Relaxed structures from a DFT study of MoH adsorbed on Mo(110)

They can include metastable forms and reference structures, such as a clean host or a free molecule. Learned potentials proposed many of the starting structures, and made any amorphous part.

A slab (HMo65), relaxed in rev-vdW-DF2 with the first 32 atoms held:
66
Lattice="10.9074 0 0 -3.6358 10.2836 0 0 0 22.5" pbc="T T F"
Mo 0 0 6
Mo 2.727 0 6
Mo 5.454 0 6
Mo 8.181 0 6
Mo -0.909 2.571 6
Mo 1.818 2.571 6
Mo 4.545 2.571 6
Mo 7.272 2.571 6
Mo -1.818 5.142 6
Mo 0.909 5.142 6
Mo 3.636 5.142 6
Mo 6.363 5.142 6
Mo -2.727 7.713 6
Mo 0 7.713 6
Mo 2.727 7.713 6
Mo 5.454 7.713 6
Mo 0.909 1.285 8.226
Mo 3.636 1.285 8.226
Mo 6.363 1.285 8.226
Mo 9.089 1.285 8.226
Mo 0 3.856 8.226
Mo 2.727 3.856 8.226
Mo 5.454 3.856 8.226
Mo 8.181 3.856 8.226
Mo -0.909 6.427 8.226
Mo 1.818 6.427 8.226
Mo 4.545 6.427 8.226
Mo 7.272 6.427 8.226
Mo -1.818 8.998 8.226
Mo 0.909 8.998 8.226
Mo 3.636 8.998 8.226
Mo 6.363 8.998 8.226
Mo 5.474 0.033 10.434
Mo 9.07 5.117 10.444
Mo -0.001 7.699 10.445
Mo 2.733 0.01 10.462
Mo -0.902 2.561 10.466
Mo 1.818 2.57 10.457
Mo 4.54 2.582 10.463
Mo 7.274 2.575 10.471
Mo 0.894 5.13 10.459
Mo 3.629 5.148 10.467
Mo 6.351 5.147 10.468
Mo 2.731 7.727 10.461
Mo 5.451 7.714 10.456
Mo 8.181 7.704 10.473
Mo -3.626 10.277 10.464
Mo 4.558 10.282 10.464
Mo 0.926 1.249 12.617
Mo 3.61 1.323 12.618
Mo 6.354 1.275 12.58
Mo 9.086 1.285 12.596
Mo 0.019 3.842 12.607
Mo 2.726 3.854 12.619
Mo 5.455 3.857 12.601
Mo 8.191 3.861 12.584
Mo 4.523 6.426 12.626
Mo 7.232 6.441 12.602
Mo 0.922 9.028 12.613
Mo 3.659 8.979 12.617
Mo 6.375 8.995 12.617
Mo -0.887 6.406 12.675
Mo 1.823 6.408 12.685
Mo -1.836 9.014 12.681
H -1.656 7.506 14.097
Mo 0.268 7.652 14.442

A slab (HMo65), relaxed in rev-vdW-DF2 with the first 32 atoms held:
66
Lattice="10.9074 0 0 -3.6358 10.2836 0 0 0 22.5" pbc="T T F"
Mo 0 0 6
Mo 2.727 0 6
Mo 5.454 0 6
Mo 8.181 0 6
Mo -0.909 2.571 6
Mo 1.818 2.571 6
Mo 4.545 2.571 6
Mo 7.272 2.571 6
Mo -1.818 5.142 6
Mo 0.909 5.142 6
Mo 3.636 5.142 6
Mo 6.363 5.142 6
Mo -2.727 7.713 6
Mo 0 7.713 6
Mo 2.727 7.713 6
Mo 5.454 7.713 6
Mo 0.909 1.285 8.226
Mo 3.636 1.285 8.226
Mo 6.363 1.285 8.226
Mo 9.089 1.285 8.226
Mo 0 3.856 8.226
Mo 2.727 3.856 8.226
Mo 5.454 3.856 8.226
Mo 8.181 3.856 8.226
Mo -0.909 6.427 8.226
Mo 1.818 6.427 8.226
Mo 4.545 6.427 8.226
Mo 7.272 6.427 8.226
Mo -1.818 8.998 8.226
Mo 0.909 8.998 8.226
Mo 3.636 8.998 8.226
Mo 6.363 8.998 8.226
Mo 0.019 0.025 10.444
Mo 3.615 5.11 10.434
Mo 5.454 7.726 10.445
Mo 8.195 0.012 10.459
Mo 1.816 2.567 10.471
Mo 4.549 2.561 10.463
Mo 7.271 2.572 10.457
Mo 9.991 2.581 10.466
Mo 0.895 5.144 10.464
Mo 6.356 5.132 10.463
Mo 9.08 5.148 10.464
Mo -2.728 7.721 10.473
Mo 0.002 7.712 10.456
Mo 2.722 7.699 10.461
Mo -0.898 10.278 10.468
Mo 1.824 10.277 10.467
Mo 0.898 1.282 12.583
Mo 3.633 1.285 12.6
Mo 6.362 1.289 12.619
Mo 9.07 1.3 12.607
Mo 5.478 3.819 12.618
Mo 0.002 3.857 12.596
Mo 2.735 3.867 12.581
Mo 8.163 3.892 12.617
Mo -0.923 6.431 12.617
Mo 1.795 6.447 12.617
Mo 4.532 6.399 12.615
Mo -1.779 8.984 12.602
Mo 0.929 8.999 12.626
Mo 7.287 6.412 12.681
Mo 3.629 9.018 12.684
Mo 6.341 9.02 12.673
H 7.11 7.928 14.098
Mo 5.181 7.784 14.442

A slab (HMo65), relaxed in rev-vdW-DF2 with the first 32 atoms held:
66
Lattice="10.9074 0 0 -3.6358 10.2836 0 0 0 22.5" pbc="T T F"
Mo 0 0 6
Mo 2.727 0 6
Mo 5.454 0 6
Mo 8.181 0 6
Mo -0.909 2.571 6
Mo 1.818 2.571 6
Mo 4.545 2.571 6
Mo 7.272 2.571 6
Mo -1.818 5.142 6
Mo 0.909 5.142 6
Mo 3.636 5.142 6
Mo 6.363 5.142 6
Mo -2.727 7.713 6
Mo 0 7.713 6
Mo 2.727 7.713 6
Mo 5.454 7.713 6
Mo 0.909 1.285 8.226
Mo 3.636 1.285 8.226
Mo 6.363 1.285 8.226
Mo 9.089 1.285 8.226
Mo 0 3.856 8.226
Mo 2.727 3.856 8.226
Mo 5.454 3.856 8.226
Mo 8.181 3.856 8.226
Mo -0.909 6.427 8.226
Mo 1.818 6.427 8.226
Mo 4.545 6.427 8.226
Mo 7.272 6.427 8.226
Mo -1.818 8.998 8.226
Mo 0.909 8.998 8.226
Mo 3.636 8.998 8.226
Mo 6.363 8.998 8.226
Mo -0.885 2.601 10.434
Mo 2.709 7.686 10.444
Mo 4.532 10.278 10.445
Mo 0.007 0.01 10.463
Mo 2.726 0 10.457
Mo 1.829 2.57 10.464
Mo 4.553 2.567 10.467
Mo 7.284 2.58 10.461
Mo 0.911 5.145 10.471
Mo 3.645 5.133 10.468
Mo 6.364 5.14 10.456
Mo 9.083 5.154 10.465
Mo -0.012 7.716 10.466
Mo 5.445 7.711 10.473
Mo 8.171 7.72 10.464
Mo 1.812 10.267 10.459
Mo 0.952 1.274 12.619
Mo 3.635 1.284 12.619
Mo 9.113 1.307 12.616
Mo -0.008 3.845 12.582
Mo 5.459 3.837 12.626
Mo 2.727 3.859 12.601
Mo 8.155 3.872 12.617
Mo -0.909 6.425 12.597
Mo 1.818 6.438 12.583
Mo 4.571 6.395 12.603
Mo 7.263 6.44 12.617
Mo -1.857 9.002 12.617
Mo 0.887 9.012 12.608
Mo 6.343 1.284 12.685
Mo 3.607 9.01 12.672
Mo 6.382 8.989 12.681
H 4.897 8.647 14.094
Mo 8.03 0.227 14.443

A slab (HMo65), relaxed in rev-vdW-DF2 with the first 32 atoms held:
66
Lattice="10.9074 0 0 -3.6358 10.2836 0 0 0 22.5" pbc="T T F"
Mo 0 0 6
Mo 2.727 0 6
Mo 5.454 0 6
Mo 8.181 0 6
Mo -0.909 2.571 6
Mo 1.818 2.571 6
Mo 4.545 2.571 6
Mo 7.272 2.571 6
Mo -1.818 5.142 6
Mo 0.909 5.142 6
Mo 3.636 5.142 6
Mo 6.363 5.142 6
Mo -2.727 7.713 6
Mo 0 7.713 6
Mo 2.727 7.713 6
Mo 5.454 7.713 6
Mo 0.909 1.285 8.226
Mo 3.636 1.285 8.226
Mo 6.363 1.285 8.226
Mo 9.089 1.285 8.226
Mo 0 3.856 8.226
Mo 2.727 3.856 8.226
Mo 5.454 3.856 8.226
Mo 8.181 3.856 8.226
Mo -0.909 6.427 8.226
Mo 1.818 6.427 8.226
Mo 4.545 6.427 8.226
Mo 7.272 6.427 8.226
Mo -1.818 8.998 8.226
Mo 0.909 8.998 8.226
Mo 3.636 8.998 8.226
Mo 6.363 8.998 8.226
Mo 0.023 0.022 10.439
Mo 3.622 5.113 10.439
Mo 5.443 7.72 10.448
Mo 8.195 0.011 10.458
Mo 1.818 2.571 10.471
Mo 4.552 2.562 10.462
Mo 7.269 2.571 10.46
Mo 9.992 2.578 10.469
Mo 0.899 5.145 10.469
Mo 6.357 5.135 10.467
Mo 9.082 5.147 10.464
Mo -2.723 7.72 10.467
Mo -0.001 7.716 10.46
Mo 2.72 7.696 10.457
Mo -0.897 10.28 10.462
Mo 1.827 10.277 10.469
Mo 0.902 1.267 12.579
Mo 3.633 1.287 12.597
Mo 6.356 1.294 12.62
Mo 9.076 1.311 12.601
Mo 5.484 3.837 12.619
Mo -0.002 3.858 12.599
Mo 2.741 3.869 12.579
Mo 8.173 3.88 12.622
Mo -0.934 6.425 12.622
Mo 1.789 6.431 12.6
Mo 4.551 6.426 12.643
Mo -1.789 8.975 12.62
Mo 0.898 9 12.621
Mo 6.366 8.992 12.643
Mo 7.305 6.404 12.654
Mo 3.587 9.032 12.732
Mo 5.254 7.853 14.438
H 3.691 8.959 14.582

A slab (HMo65), relaxed in rev-vdW-DF2 with the first 32 atoms held:
66
Lattice="10.9074 0 0 -3.6358 10.2836 0 0 0 22.5" pbc="T T F"
Mo 0 0 6
Mo 2.727 0 6
Mo 5.454 0 6
Mo 8.181 0 6
Mo -0.909 2.571 6
Mo 1.818 2.571 6
Mo 4.545 2.571 6
Mo 7.272 2.571 6
Mo -1.818 5.142 6
Mo 0.909 5.142 6
Mo 3.636 5.142 6
Mo 6.363 5.142 6
Mo -2.727 7.713 6
Mo 0 7.713 6
Mo 2.727 7.713 6
Mo 5.454 7.713 6
Mo 0.909 1.285 8.226
Mo 3.636 1.285 8.226
Mo 6.363 1.285 8.226
Mo 9.089 1.285 8.226
Mo 0 3.856 8.226
Mo 2.727 3.856 8.226
Mo 5.454 3.856 8.226
Mo 8.181 3.856 8.226
Mo -0.909 6.427 8.226
Mo 1.818 6.427 8.226
Mo 4.545 6.427 8.226
Mo 7.272 6.427 8.226
Mo -1.818 8.998 8.226
Mo 0.909 8.998 8.226
Mo 3.636 8.998 8.226
Mo 6.363 8.998 8.226
Mo 2.744 0.026 10.444
Mo 6.339 5.112 10.434
Mo -2.715 7.718 10.445
Mo 0.008 0.002 10.473
Mo 1.809 2.58 10.468
Mo 4.542 2.567 10.471
Mo 7.278 2.558 10.464
Mo 9.997 2.573 10.456
Mo 0.901 5.146 10.467
Mo 3.624 5.143 10.463
Mo 9.078 5.132 10.462
Mo 0.006 7.73 10.459
Mo 2.728 7.712 10.458
Mo 5.446 7.703 10.463
Mo 1.83 10.28 10.466
Mo 4.554 10.277 10.464
Mo 0.883 1.317 12.603
Mo 3.635 1.274 12.584
Mo 6.362 1.288 12.597
Mo 9.097 1.274 12.617
Mo 8.206 3.841 12.617
Mo -0.006 3.875 12.627
Mo 2.726 3.854 12.601
Mo 5.461 3.868 12.581
Mo 1.82 6.428 12.619
Mo 4.501 6.438 12.619
Mo 7.248 6.406 12.615
Mo 0.929 8.984 12.607
Mo 3.676 8.993 12.618
Mo -0.889 6.428 12.685
Mo -1.79 8.984 12.673
Mo 6.342 9.008 12.681
H -3.08 9.345 14.095
Mo -2.575 7.482 14.443
